Relaxed structures: amorphous Ge31.5As24Se44.5

A learned potential made each cell by melting and quenching, and set its density. DFT then relaxed only the atoms.

A cell of the glass (As20Ge26Se37), relaxed in r2SCAN-D3:
83
Lattice="13.2991 0 0 0 13.2991 0 0 0 13.2991" pbc="T T T"
As 9.058 2.017 0.033
Se 13.015 9.336 0.005
Se 2.694 11.766 0.115
Ge 0.965 5.965 0.729
As 10.921 3.55 0.803
Se 8.835 11.045 0.876
Se 2.174 3.903 1.025
Ge 0.817 1.945 1.245
Se 3.026 7.211 1.422
Se 4.36 1.436 1.675
Ge 6.196 13.084 1.723
Ge 7.043 9.752 1.844
As 7.653 2.94 1.892
Se 12.035 2.098 2.391
As 2.381 0.314 2.519
Se 9.46 4.401 2.521
Se 8.065 7.74 2.678
As 8.266 0.714 2.787
As 13.138 6.219 2.91
As 5.491 11.143 3.105
Ge 1.552 7.929 3.214
Se 1.191 10.229 3.163
Se 11.061 9.781 3.746
Ge 11.145 7.249 4.163
Se 2.875 1.546 4.572
Se 5.066 8.334 4.6
Se 12.941 13.009 4.637
Ge 7.177 7.288 4.829
Se 6.931 4.937 4.882
Se 7.368 0.57 5.038
Se 2.915 4.882 4.987
Ge 7.095 11.47 4.996
Ge 9.255 10.159 5.335
Ge 13.144 10.435 5.278
Ge 2.258 7.135 5.406
As 10.603 13.277 5.423
Se 10.596 3.467 6.004
Ge 1.469 0.395 6.089
Se 13.091 7.37 6.057
Ge 4.963 4.853 6.262
Se 8.6 8.153 6.538
As 3.924 8.46 6.717
Se 2.351 11.693 6.939
Se 10.323 11.483 7.004
Ge 4.62 12.815 6.984
Se 6.22 10.902 7.105
As 4.767 2.574 7.198
Ge 11.128 1.609 7.41
Se 0.759 1.926 7.791
Ge 10.625 4.982 7.865
As 4.827 6.541 7.998
As 8.185 5.171 8.343
As 2.436 5.849 8.31
Ge 12.682 6.326 8.274
Ge 2.728 3.34 8.359
As 8.399 1.058 8.818
Ge 5.992 1.787 9.294
Se 4.525 13.244 9.518
Se 11.44 8.189 9.568
Ge 8.936 3.271 9.8
Se 11.304 3.562 9.779
As 7.906 6.801 10.104
Se 8.257 10.676 10.11
Se 1.346 10.008 10.169
Se 11.367 12.805 10.227
Se 2.652 3.164 10.733
Ge 2.533 5.548 10.733
As 9.015 12.952 10.815
As 10.058 6.552 11.048
Ge 13.276 8.334 11.183
Se 5.848 3.184 11.288
As 0.296 5.933 11.641
Se 4.436 6.502 11.696
As 8.042 3.867 11.968
Ge 8.278 9.732 12.247
Ge 0.764 11.206 12.216
Se 0.161 1.539 12.264
Ge 3.95 0.496 12.392
As 12.185 12.824 12.485
Ge 3.535 8.669 12.578
Se 6.166 12.713 12.702
Se 9.803 8.03 12.86
Se 6.188 8.718 13.137

A cell of the glass (As20Ge26Se37), relaxed in r2SCAN-D3:
83
Lattice="13.2991 0 0 0 13.2991 0 0 0 13.2991" pbc="T T T"
Ge 13.106 2.478 0.018
Ge 4.479 8.523 0.03
As 2.267 3.072 0.077
Se 5.276 12.972 0.147
Ge 5.667 3.414 0.229
Se 11.541 4.222 0.666
Se 12.024 10.185 0.813
As 2.248 9.099 0.878
As 6.66 1.249 1.271
Se 8.59 11.632 1.355
Se 12.019 0.913 1.525
As 1.415 6.893 1.627
As 9.707 9.552 1.57
As 6.305 8.8 1.679
Se 2.356 12.538 1.743
Ge 2.822 1.607 1.995
Se 7.383 4.515 2.034
Ge 6.268 6.588 2.751
Se 12.742 7.76 2.899
As 5.015 1.476 3.104
Ge 12.522 10.274 3.225
Ge 9.979 12.476 3.223
Se 4.173 5.571 3.315
Se 4.741 9.451 3.444
Ge 13.115 0.957 3.701
Se 1.493 2.632 3.694
Ge 5.677 3.739 3.661
Ge 1.087 12.028 3.695
As 10.194 10.005 3.993
Ge 5.536 11.931 4.328
Se 8.01 0.285 4.382
Se 7.441 7.13 4.742
Se 11.444 1.834 5.199
Ge 13.106 7.332 5.28
Se 2.848 11.605 5.394
Ge 5.677 8.507 5.61
Se 1.492 5.839 5.772
Se 6.462 3.675 5.915
Se 11.06 6.491 6.087
Ge 3.411 7.342 6.242
Se 13.287 9.509 6.211
Ge 8.192 12.681 6.544
As 4.174 3.689 6.605
Se 6.357 11.159 6.574
Ge 2.304 9.638 6.849
Se 10.332 11.616 6.881
Ge 11.474 0.394 7.128
Ge 12.224 4.286 7.268
As 0.524 0.127 7.728
Se 9.845 3.834 7.829
Se 4.158 1.793 8.104
Ge 4.107 5.724 8.114
Se 7.735 0.873 8.327
Ge 11.599 7.71 8.364
Ge 9.962 1.632 8.635
As 0.219 2.179 9.028
Se 5.96 6.866 9.094
As 2.368 10.691 9.126
As 13.297 11.455 9.158
Se 9.353 6.713 9.257
Se 12.766 5.687 9.497
Se 7.675 10.198 9.605
Ge 2.586 2.648 9.656
Se 2.778 4.978 9.936
Se 2.018 8.457 9.971
As 10.748 5.218 10.744
Ge 8.938 8.589 10.7
Se 10.249 1.339 10.967
Se 11.124 9.314 11.119
Ge 12.655 1.26 11.153
Ge 6.256 6.01 11.303
As 6.332 13.246 11.3
Se 6.999 3.784 11.469
As 0.128 12.248 11.477
Se 4.647 10.112 11.609
Se 3.134 1.542 11.713
As 6.932 10.978 11.798
As 0.862 8.949 12.046
Ge 10.998 11.643 12.136
Se 7.86 7.408 12.496
As 0.599 6.55 12.585
Se 4.317 6.249 12.688
As 11.446 6.382 12.875

A cell of the glass (As20Ge26Se36), relaxed in r2SCAN-D3:
82
Lattice="13.2392 0 0 0 13.2392 0 0 0 13.2392" pbc="T T T"
Ge 7.934 0.306 0.05
As 5.399 10.066 0.57
Se 0.807 0.603 0.726
Se 11.02 3.197 0.709
Se 0.788 7.541 0.862
Se 10.053 12.894 1.063
Se 7.841 5.997 1.317
As 3.116 10.722 1.286
Se 7.511 2.324 1.567
Ge 9.869 7.197 1.647
Se 12.565 10.541 2.217
Ge 3.222 2.546 2.278
Se 5.428 8.519 2.442
Ge 9.846 1.721 2.483
Se 11.55 5.773 2.481
Se 4.799 4.743 2.747
Ge 0.366 12.567 2.737
Ge 1.047 8.884 2.948
Se 1.343 3.478 3.811
As 9.811 8.275 3.886
Se 2.413 12.351 3.948
Se 4.602 1.313 4.009
As 9.341 4.348 4.118
Ge 12.289 7.518 4.087
As 2.818 5.321 4.179
Se 12.464 0.633 4.4
Ge 6.396 9.342 4.438
As 8.642 10.398 4.353
Ge 5.502 3.374 4.634
Ge 8.532 6.516 5.045
Se 7.738 2.927 5.32
Se 6.307 7.189 5.443
Ge 1.238 0.258 5.68
Se 12.695 6.009 5.907
Se 5.147 10.818 5.878
As 1.349 9.966 6.136
As 3.935 4.422 6.219
Ge 2.474 2.406 6.339
As 10.773 4.56 6.306
As 12.179 9.369 6.447
Se 8.852 10.159 6.741
Se 9.262 6.166 7.252
Se 2.471 8.276 7.371
As 11.815 11.646 7.435
Ge 6.729 10.865 7.662
As 1.031 11.945 7.659
Se 3.85 0.901 7.804
Se 10.17 1.481 7.797
Se 0.791 3.436 7.842
Se 6.72 3.641 8.504
As 11.973 8.14 8.576
Se 5.008 6.737 9.018
Ge 7.055 12.913 9.106
Ge 5.554 1.679 9.225
Ge 10.033 3.439 9.292
Ge 1.064 8.214 9.29
Ge 2.641 4.55 9.384
As 11.101 10.303 9.431
As 9.451 0.002 9.535
Ge 0.584 1.604 9.563
As 6.941 9.51 9.825
As 4.601 8.819 10.17
Ge 6.386 5.234 10.251
Se 12.197 3.172 10.71
Se 1.408 6.285 10.653
Se 2.609 12.066 10.743
Se 8.484 6.157 10.797
Ge 1.283 10.06 10.99
As 8.864 1.831 11.131
Se 6.677 11.556 11.059
Se 2.125 2.812 11.31
Ge 4.473 2.256 11.405
Se 12.335 10.895 11.384
As 11.116 1.496 12.223
Se 5.426 4.31 12.24
Ge 7.776 7.762 12.528
As 4.572 8.064 12.541
Se 10.165 8.474 12.988
Ge 2.272 8.989 12.997
Ge 2.699 12.607 13.052
Se 4.702 0.701 13.213
Ge 8.571 3.898 13.162

A cell of the glass (As18Ge25Se35), relaxed in r2SCAN-D3:
78
Lattice="13.0292 0 0 0 13.0292 0 0 0 13.0292" pbc="T T T"
Ge 1.513 1.613 0.023
Se 7.289 9.018 0.048
Se 11.636 9.755 0.364
Se 6.692 0.412 0.921
Se 10.101 6.281 1.18
Ge 0.74 9.178 1.315
Se 10.13 12.938 1.317
As 5.15 4.813 1.919
Ge 10.017 8.97 2.028
Ge 11.728 2.018 2.089
Se 0.897 0.827 2.16
Se 4.116 7.039 2.154
Se 3.577 3.153 2.66
As 5.158 10.665 2.738
Ge 8.165 12.988 2.772
Se 4.295 12.899 2.953
Se 0.192 4.832 3.089
Se 8.34 3.53 3.31
Ge 11.347 6.285 3.37
As 7.543 10.703 3.582
Se 7.654 7.264 3.795
Se 11.628 8.473 3.976
Ge 9.196 5.5 4.339
Se 11.475 1.371 4.464
Ge 9.156 1.625 4.496
As 4.46 9.608 4.94
Ge 3.393 3.665 4.986
Ge 1.449 5.214 5.087
Ge 3.699 12.943 5.255
Se 1.648 7.547 5.448
Se 2.612 10.879 5.679
Ge 6.401 10.915 5.761
Se 2.305 1.733 5.928
As 5.605 4.227 5.941
Ge 7.379 7.32 6.208
Se 5.713 0.017 6.507
Se 9.13 5.757 6.693
Se 5.175 6.45 6.675
Se 8.576 2.013 6.812
Se 10.601 11.824 6.868
Se 0.587 4.641 7.259
Ge 7.584 9.528 7.426
Ge 1.139 6.9 7.674
As 5.63 2.871 8.055
As 9.966 9.874 8.082
Ge 9.673 0.489 8.313
Se 11.695 2.162 8.393
Se 2.931 7.696 8.989
Se 12.384 7.76 8.989
Se 6.837 4.546 9.283
As 2.592 1 9.424
As 3.654 3.266 9.435
As 10.636 4.202 9.356
Se 6.295 9.097 9.393
Ge 0.482 2.113 10.034
Ge 8.535 2.905 9.977
Ge 8.173 12.661 10.166
Ge 1.157 8.538 10.331
As 9.86 10.704 10.41
As 0.793 4.488 10.692
Se 0.898 10.832 10.666
Se 8.874 6.683 10.79
Ge 8.144 9.1 10.885
As 5.03 2.46 11.356
Se 4.883 6.277 11.479
As 11.551 4.213 11.671
As 3.419 0.617 11.765
Se 12.554 0.973 11.854
As 11.07 6.678 11.977
Se 8.562 3.166 12.403
Ge 8.638 0.768 12.531
Se 1.263 7.404 12.531
Se 3.991 10.029 12.461
Ge 4.12 4.283 12.715
Ge 7.284 6.539 12.938
Ge 3.657 7.735 12.948
As 1.817 10.986 12.872
As 1.657 4.1 13.01

A cell of the glass (As20Ge25Se36), relaxed in r2SCAN-D3:
81
Lattice="13.1902 0 0 0 13.1902 0 0 0 13.1902" pbc="T T T"
Se 4.425 3.794 0.203
Ge 6.296 11.505 0.221
Ge 8.21 2.269 0.3
Se 1.053 4.839 0.485
Se 8.644 11.722 0.622
Se 9.718 8.084 0.663
Se 9.41 4.461 0.837
Ge 5.393 5.868 0.814
As 3.838 7.767 0.776
Ge 4.405 0.313 1.625
Se 2.164 1.104 1.58
Ge 1.902 6.65 1.792
Se 0.259 8.416 1.79
Ge 10.765 0.827 2.132
Se 5.028 11.285 2.215
Ge 3.367 3.102 2.32
Se 12.406 2.527 2.664
Se 11.531 12.006 3.123
Se 5.213 1.828 3.244
Se 5.766 5.876 3.185
Se 8.709 1.38 3.337
Ge 9.295 10.911 3.553
Ge 2.339 5.009 3.794
Ge 10.928 4.03 4.05
Se 10.4 8.688 4.065
Ge 7.622 4.505 4.156
Se 12.85 5.678 4.168
Ge 0.005 1.248 4.949
Se 2.558 8.336 4.895
Se 6.683 9.258 5.107
Se 1.752 2.968 5.627
Ge 3.647 6.296 5.609
As 12.856 10.467 5.644
Ge 9.332 1.164 5.665
Ge 8.838 8.348 5.732
Se 6.137 3.473 5.906
As 9.424 11.89 6.095
Se 11.311 2.499 6.19
Se 8.02 6.134 6.305
Ge 5.873 7.351 6.317
As 12.54 6.316 6.447
Ge 0.791 8.417 6.529
As 6.248 13.169 6.557
As 1.132 12.073 6.751
As 7.536 1.995 7.189
Ge 0.939 4.568 7.243
As 11.195 10.868 7.5
As 7.563 11.409 7.684
Se 3 5.631 7.841
Se 9.884 8.867 7.829
As 3.981 9.798 7.835
Se 4.452 0.317 8.132
Se 5.478 8.032 8.572
As 1.875 8.835 8.75
As 0.782 11.015 8.926
Se 11.871 0.571 9.182
As 0.323 3.624 9.432
As 4.747 11.537 9.494
As 11.142 2.874 9.719
Se 8.357 12.026 9.924
Se 0.209 5.92 10.196
Ge 2.496 11.902 10.416
Se 10.067 5.888 10.472
As 7.94 9.734 10.583
Se 2.156 1.025 10.717
Se 7.778 2.821 11.109
Ge 13.071 0.534 11.243
As 11.85 9.978 11.49
Ge 2.499 5.034 11.571
Se 3.003 7.459 11.796
Ge 8.484 4.92 11.891
Se 5.926 9.713 11.955
As 11.961 2.636 12.121
Se 6.717 6.455 12.096
Ge 11.923 5.562 12.182
Ge 9.559 9.941 12.43
Se 2.013 10.859 12.508
Se 5.437 0.373 12.647
As 12.978 11.727 12.828
As 10.311 0.935 12.891
Ge 12.024 7.972 13.087

A cell of the glass (As20Ge26Se37), relaxed in r2SCAN-D3:
83
Lattice="13.2991 0 0 0 13.2991 0 0 0 13.2991" pbc="T T T"
Ge 7.391 4.319 0.051
As 5.08 10.256 0.223
Ge 0.179 2.269 0.521
As 12.901 7.35 0.622
Ge 2.627 9.458 0.699
Se 1.388 11.464 0.731
Se 3.754 5.167 0.837
Ge 7.917 13.192 0.999
Ge 5.38 12.75 1.086
Se 7.521 2.169 1.483
Se 2.114 1.684 1.813
Se 11.528 2.69 1.778
Se 8.162 8.854 2.074
Ge 8.121 6.316 2.308
Ge 2.89 3.858 2.585
Se 12.123 10.608 2.674
Se 10.53 6.363 2.819
As 13.178 8.471 2.909
Se 2.261 8.85 2.937
Se 9.201 12.568 3.143
As 0.878 5.086 3.274
Se 5.295 11.867 3.398
Ge 9.936 10.093 3.648
As 12.738 3.117 3.884
Se 5.264 7.717 3.927
As 4.876 3.925 4.026
Ge 7.212 12.637 4.486
Ge 11.229 4.976 4.639
As 6.974 6.165 4.673
As 4.685 1.635 4.983
Se 1.801 12.986 4.96
Se 7.028 1.486 5.481
Se 1.582 5.706 5.457
Se 9.394 4.176 5.948
Ge 1.438 1.904 6.002
Ge 3.679 4.644 6.037
As 11.931 7.001 5.952
Se 8.138 7.806 6.008
Ge 4.532 8.331 6.099
Se 7.915 11.076 6.104
Se 2.319 9.197 6.229
Ge 2.445 11.535 6.702
Ge 9.759 6.346 6.893
As 3.699 2.425 7.147
Ge 5.926 10.202 7.073
Se 4.563 6.371 7.468
Se 4.615 12.138 7.558
Ge 0.214 0.745 7.917
Se 11.121 0.972 7.862
Ge 12.453 6.584 8.345
Se 0.655 11.75 8.303
Se 0.702 4.896 8.883
Se 13.184 8.808 8.906
Se 7.226 9.338 8.921
As 8.026 13.191 9.007
Se 7.303 4.54 9.063
Se 10.244 6.314 9.226
As 10.443 12.522 9.385
As 9.049 3.244 10.001
Se 3.783 8.905 10.061
Se 0.832 1.712 10.162
As 7.017 11.262 10.274
Se 5.467 1.717 10.427
Ge 12.495 3.691 10.384
Se 3.929 5.217 10.594
As 7.74 1.295 11.009
Ge 6.024 4.028 11.035
Se 3.197 12.666 11.006
Ge 0.211 9.196 11.202
Ge 4.584 10.773 11.196
As 10.605 0.565 11.494
As 8.873 10.445 11.685
Ge 1.149 11.573 11.669
Se 7.171 7.191 11.802
As 13.086 0.428 11.916
Ge 4.626 7.335 11.939
Se 9.536 4.206 12.148
Ge 3.119 3.57 12.394
As 1.643 7.71 12.524
Se 0.594 4.267 12.561
Se 11.567 8.832 12.561
Ge 7.33 9.113 13.145
As 9.888 12.162 13.136
